Relaxed surfaces of CsInB2N2 (P-6m2)

Miller indices refer to the conventional cell with roughly a = 5.0 Å, c = 11.9 Å. A slab's termination, or an adsorbate's site, needn't be the most stable one. Unless it was free, the lattice is the bulk crystal's, which may come from another functional.

A (0001) slab (4 B, 2 Cs, 2 In and 4 N atoms), relaxed in r2SCAN+rVV10 with the first 3 atoms held:
12
Lattice="5.0134 0 0 -2.5067 4.3417 0 0 0 25.1147" pbc="T T F"
Cs 0 0 11.59
In 2.507 1.447 14.257
In 0 2.894 14.257
N 1.253 0.723 8.176
N 3.761 0.723 8.176
B 0 1.448 8.164
B 2.507 1.447 8.188
N 0 2.894 8.17
N 2.507 2.895 8.176
B -1.253 3.618 8.164
B 1.253 3.618 8.164
Cs 0 0 16.968

A (11-22) slab (20 B, 10 Cs, 10 In and 20 N atoms, net moment 0.3 μB), relaxed in r2SCAN+rVV10 with the first 18 atoms held:
60
Lattice="8.6834 0 0 0 13.1296 0 0 0 27.8255" pbc="T T F"
Cs 4.342 7.116 12.685
N 0.723 10.737 12.824
B 3.618 10.737 12.824
N 5.064 10.736 12.827
B 7.959 10.736 12.826
Cs 0 1.228 12.965
In 2.894 3.693 13.984
In 5.789 3.693 13.984
B 1.447 10.258 13.984
N 2.897 10.258 13.984
B 5.79 10.258 13.984
N 7.236 10.258 13.984
Cs 0 6.159 15.002
N 0.723 9.779 15.144
B 3.618 9.779 15.143
N 5.064 9.78 15.14
B 7.959 9.78 15.141
Cs 4.342 0.271 15.282
Cs 0.219 3.207 7.802
N 5.083 12.813 8.209
N 0.756 0.198 8.545
B 3.842 12.621 8.522
B 8.064 0.149 8.592
In 5.815 5.736 9.35
B 5.811 12.317 9.348
In 2.996 5.761 9.351
N 2.866 12.248 9.411
B 1.405 12.493 9.447
Cs 0.036 8.302 9.506
N 7.247 12.422 9.466
Cs 4.489 2.223 10.39
B 3.625 11.7 10.539
N 5.073 11.728 10.515
N 0.721 11.805 10.567
B 7.956 11.812 10.555
In 1.493 4.706 11.59
In 7.295 4.775 11.611
B 1.442 11.243 11.674
N 2.892 11.219 11.679
B 5.788 11.229 11.665
N 7.235 11.23 11.677
In 1.433 2.611 16.334
B 1.464 9.233 16.278
N 2.907 9.247 16.262
B 5.796 9.219 16.279
N 7.246 9.247 16.266
In 7.245 2.657 16.354
N 0.735 8.626 17.348
N 5.079 8.605 17.349
B 3.617 8.568 17.39
B 7.959 8.581 17.397
Cs 4.089 5.198 17.85
B 1.557 7.832 18.273
B 5.902 7.916 18.343
N 2.911 7.842 18.357
N 7.269 7.919 18.418
Cs 8.58 11.914 18.496
In 2.865 1.53 18.607
In 5.724 1.696 18.566
Cs 8.136 5.421 19.72

A (11-21) slab (20 B, 10 Cs, 10 In and 20 N atoms, net moment 1 μB), relaxed in r2SCAN+rVV10 with the first 23 atoms held:
60
Lattice="8.6834 0 0 4.3417 12.3909 0 0 0 27.9665" pbc="T T F"
In 7.236 5.435 11.872
In 10.131 5.435 11.872
N 5.064 11.63 11.874
B 7.959 11.63 11.873
N 9.406 11.631 11.871
B 12.301 11.63 11.872
Cs 4.342 8.047 12.412
B 5.79 11.377 13.1
N 7.236 11.377 13.1
B 10.131 11.377 13.1
N 11.58 11.377 13.1
Cs 8.683 2.315 13.788
In 2.894 4.928 14.327
In 5.789 4.928 14.327
N 5.064 11.124 14.325
B 7.959 11.123 14.326
N 9.406 11.123 14.329
B 12.301 11.123 14.328
Cs 8.683 7.54 14.867
B 5.789 10.87 15.555
N 7.238 10.87 15.555
B 10.132 10.87 15.555
N 11.578 10.87 15.555
Cs 8.622 3.474 8.007
N 2.948 0.437 8.289
N 7.246 0.571 8.315
B 1.584 0.553 8.378
B 6.013 0.282 8.588
Cs 8.528 8.63 9.161
B 7.988 0.067 9.45
B 7.92 12.317 9.403
N 0.745 0.055 9.494
In 5.71 5.95 9.476
In 2.876 6.088 9.462
N 9.399 12.207 9.462
N 7.241 11.924 10.662
B 10.153 11.908 10.674
B 5.791 11.985 10.658
N 11.594 11.961 10.66
Cs 4.23 2.763 11.077
Cs 4.51 1.549 16.406
N 9.415 10.542 16.749
In 10.097 4.37 16.804
B 7.965 10.557 16.784
B 12.306 10.637 16.8
N 5.074 10.675 16.777
In 7.162 4.381 16.919
Cs 4.817 7.471 18.027
B 10.133 10.103 17.996
N 7.237 10.263 17.976
N 11.584 10.348 18.002
B 5.793 10.516 18.079
In 3.398 4.076 18.842
N 9.415 9.453 19.009
B 8.05 9.554 18.967
B 3.704 10.507 19.222
N 5.076 10.571 19.279
In 6.146 3.831 19.563
Cs 0.569 1.146 20.103
Cs 9.224 6.803 20.328

A (11-23) slab (24 B, 12 Cs, 12 In and 24 N atoms, net moment 1.2 μB), relaxed in r2SCAN+rVV10 with the first 29 atoms held:
72
Lattice="8.6834 0 0 4.3417 14.276 0 0 0 30.5709" pbc="T T F"
B 5.789 10.315 12.791
N 7.238 10.315 12.791
B 10.132 10.315 12.791
N 11.578 10.315 12.791
Cs 4.342 6.104 13.131
In 2.894 2.516 13.857
In 5.789 2.516 13.857
B 3.618 9.655 13.856
N 5.064 9.654 13.858
B 7.959 9.654 13.857
N 9.406 9.655 13.855
Cs 8.683 13.205 14.582
N 2.897 8.994 14.922
B 5.79 8.994 14.922
N 7.236 8.994 14.922
B 10.131 8.994 14.922
Cs 8.683 4.784 15.262
In 1.447 1.196 15.987
In 7.236 1.196 15.987
B 3.618 8.334 15.988
N 5.064 8.335 15.986
B 7.959 8.334 15.987
N 9.406 8.333 15.989
Cs 4.342 11.884 16.713
N 2.894 7.674 17.053
B 5.789 7.674 17.053
N 7.238 7.674 17.053
B 10.132 7.674 17.053
Cs 4.342 3.463 17.392
Cs 8.721 3.448 8.003
In 5.901 5.493 9.459
In 3.414 4.286 9.901
Cs 3.905 0.308 10.066
Cs 8.882 7.891 10.396
N 7.26 11.892 10.821
B 5.895 11.877 10.902
N 11.592 11.98 10.907
B 10.238 11.958 10.987
In 1.317 3.818 11.749
In 7.075 3.949 11.66
B 7.951 11.11 11.75
N 9.411 11.048 11.797
B 3.613 11.123 11.761
N 5.073 11.058 11.797
Cs 8.48 0.185 12.107
B 3.618 7.016 18.12
N 5.065 7.005 18.104
B 7.959 7.016 18.117
N 9.407 7.019 18.119
In 7.305 14.035 18.145
In 10.166 14.062 18.165
N 2.895 6.33 19.157
B 5.781 6.318 19.164
B 10.136 6.328 19.178
N 7.235 6.351 19.162
Cs 8.851 10.339 19.641
Cs 8.862 2.057 19.715
N 5.065 5.557 20.139
In 5.816 12.581 20.138
B 3.62 5.568 20.168
B 7.967 5.669 20.199
N 9.417 5.65 20.225
In 11.713 12.81 20.251
B 5.747 4.691 21.126
N 2.907 4.77 21.124
N 7.21 4.923 21.202
B 10.159 4.86 21.27
B 3.724 3.775 21.835
N 5.099 3.711 21.867
B 8.183 4.407 22.02
Cs 4.549 0.66 22.164
N 9.425 4.175 22.301

A (11-23) slab (24 B, 12 Cs, 12 In and 24 N atoms, net moment 4.5 μB), relaxed in r2SCAN+rVV10 with the first 24 atoms held:
72
Lattice="8.6834 0 0 4.3417 14.276 0 0 0 28.4401" pbc="T T F"
In 1.447 3.837 12.453
In 7.236 3.837 12.453
B 3.618 10.974 12.454
N 5.064 10.976 12.451
B 7.959 10.975 12.452
N 9.406 10.974 12.454
Cs 8.683 0.249 13.179
B 5.789 10.315 13.518
N 7.238 10.315 13.518
B 10.132 10.315 13.518
N 11.578 10.315 13.518
Cs 4.342 6.104 13.858
In 2.894 2.516 14.584
In 5.789 2.516 14.584
B 3.618 9.655 14.583
N 5.064 9.654 14.585
B 7.959 9.654 14.584
N 9.406 9.655 14.582
Cs 8.683 13.205 15.309
N 2.897 8.994 15.649
B 5.79 8.994 15.649
N 7.236 8.994 15.649
B 10.131 8.994 15.649
Cs 8.683 4.784 15.989
N 9.424 13.737 8.217
Cs 8.776 2.874 8.277
Cs 3.682 9.196 8.512
B 8.183 13.495 8.496
N 5.095 14.097 8.536
B 12.406 14.032 8.568
In 9.682 6.491 8.8
In 7.14 7.702 8.765
N 7.212 12.99 9.321
B 10.15 13.056 9.254
N 11.591 13.093 9.355
B 5.748 13.185 9.354
N 9.415 12.31 10.328
In 3.028 5.365 10.394
In 5.951 5.557 10.383
B 7.967 12.281 10.351
N 5.064 12.36 10.378
B 12.303 12.362 10.362
Cs 4.448 1.783 10.689
B 5.786 11.645 11.387
N 7.235 11.64 11.411
B 10.131 11.641 11.381
N 11.577 11.635 11.399
Cs 8.733 7.422 12.22
In 1.405 1.012 16.729
B 3.622 8.29 16.702
N 5.071 8.317 16.69
B 7.961 8.31 16.708
N 9.412 8.327 16.695
In 7.207 1.08 16.785
N 2.909 7.588 17.712
B 5.798 7.567 17.722
N 7.25 7.604 17.726
B 10.149 7.583 17.724
Cs 4.135 11.635 17.856
Cs 4.046 3.287 18.541
B 3.621 6.726 18.712
N 5.083 6.782 18.673
B 7.963 6.755 18.732
N 9.422 6.817 18.686
In 7.196 13.609 18.684
In 10.002 14.003 18.851
N 2.914 5.859 19.548
B 5.905 5.92 19.531
B 10.242 5.869 19.464
N 7.273 5.925 19.616
Cs 8.564 10.052 19.975
Cs 8.109 3.193 20.407

A (11-20) slab (20 B, 10 Cs, 10 In and 20 N atoms, net moment 0.3 μB), relaxed in r2SCAN+rVV10 with the first 24 atoms held:
60
Lattice="8.6834 0 0 0 12.1347 0 0 0 27.6619" pbc="T T F"
N 5.064 0 11.948
B 7.959 0 11.949
N 0.723 0 11.952
B 3.618 0 11.951
B 1.448 0 13.203
N 2.894 0 13.203
B 5.789 0 13.203
N 7.238 0 13.203
Cs 0 3.4 13.203
In 2.894 6.067 13.203
In 5.789 6.067 13.203
Cs 0 8.735 13.203
N 0.723 0 14.455
B 3.618 0 14.456
N 5.064 0 14.458
B 7.959 0 14.458
B 1.447 0 15.71
N 2.897 0 15.71
B 5.79 0 15.71
N 7.236 0 15.71
Cs 4.342 3.4 15.71
In 1.447 6.067 15.71
In 7.236 6.067 15.71
Cs 4.342 8.735 15.71
Cs 8.469 2.777 7.29
Cs 8.469 9.358 7.29
In 2.83 6.067 8.13
In 5.717 6.067 8.128
B 1.566 0 8.242
N 2.918 0 8.18
B 5.897 0 8.233
N 7.264 0 8.183
B 3.616 0 9.381
B 7.958 0 9.405
N 0.733 0 9.456
N 5.081 0 9.453
Cs 4.261 3.209 10.336
Cs 4.261 8.926 10.336
In 1.402 6.067 10.607
In 7.185 6.067 10.61
B 1.457 0 10.687
N 2.906 0 10.707
B 5.803 0 10.686
N 7.246 0 10.711
B 3.633 0 16.947
N 0.728 0 16.953
N 5.078 0 16.965
B 7.965 0 16.973
N 2.881 0 18.185
N 7.258 0 18.224
In 2.911 6.067 18.189
In 5.759 6.067 18.19
B 1.411 0 18.265
B 5.812 0 18.285
B 3.846 0 19.168
Cs 0.007 3.386 19.208
Cs 0.007 8.749 19.208
N 0.76 0 19.491
N 5.089 0 19.517
B 8.069 0 19.462

A (11-22) slab (20 B, 10 Cs, 10 In and 20 N atoms, net moment 0.3 μB), relaxed in r2SCAN+rVV10 with the first 18 atoms held:
60
Lattice="8.6834 0 0 0 13.1296 0 0 0 27.9653" pbc="T T F"
Cs 4.342 7.116 12.684
N 0.723 10.737 12.823
B 3.618 10.737 12.824
N 5.064 10.736 12.826
B 7.959 10.736 12.825
Cs 0 1.228 12.964
In 2.894 3.693 13.983
In 5.789 3.693 13.983
B 1.447 10.258 13.983
N 2.897 10.258 13.983
B 5.79 10.258 13.983
N 7.236 10.258 13.983
Cs 0 6.159 15.001
N 0.723 9.779 15.143
B 3.618 9.779 15.142
N 5.064 9.78 15.139
B 7.959 9.78 15.14
Cs 4.342 0.271 15.281
Cs 7.86 1.29 7.701
N 5.084 12.712 8.152
B 3.856 12.467 8.486
Cs 8.248 8.718 9.139
In 2.72 6.024 9.29
B 5.862 12.125 9.284
N 7.252 12.101 9.312
N 2.875 12.066 9.362
B 1.455 12.51 9.433
In 5.528 5.462 9.492
Cs 4.058 2.004 10.397
B 3.634 11.565 10.509
N 5.07 11.61 10.484
B 7.948 11.748 10.46
N 0.743 11.775 10.521
In 7.28 4.692 11.579
In 1.475 4.765 11.576
B 1.438 11.217 11.642
B 5.803 11.195 11.647
N 2.892 11.186 11.679
N 7.247 11.228 11.678
B 1.438 9.299 16.323
N 2.892 9.33 16.286
B 5.803 9.322 16.319
N 7.247 9.288 16.287
In 1.475 2.622 16.389
In 7.28 2.694 16.387
N 0.743 8.741 17.445
B 7.948 8.768 17.505
N 5.07 8.906 17.481
B 3.634 8.951 17.457
Cs 4.058 5.382 17.569
In 5.528 1.924 18.473
B 1.455 8.006 18.532
N 2.875 8.45 18.603
In 2.72 1.362 18.676
B 5.862 8.391 18.681
N 7.252 8.415 18.654
Cs 8.248 11.798 18.826
B 3.856 8.049 19.48
N 5.084 7.804 19.813
Cs 7.86 6.097 20.264
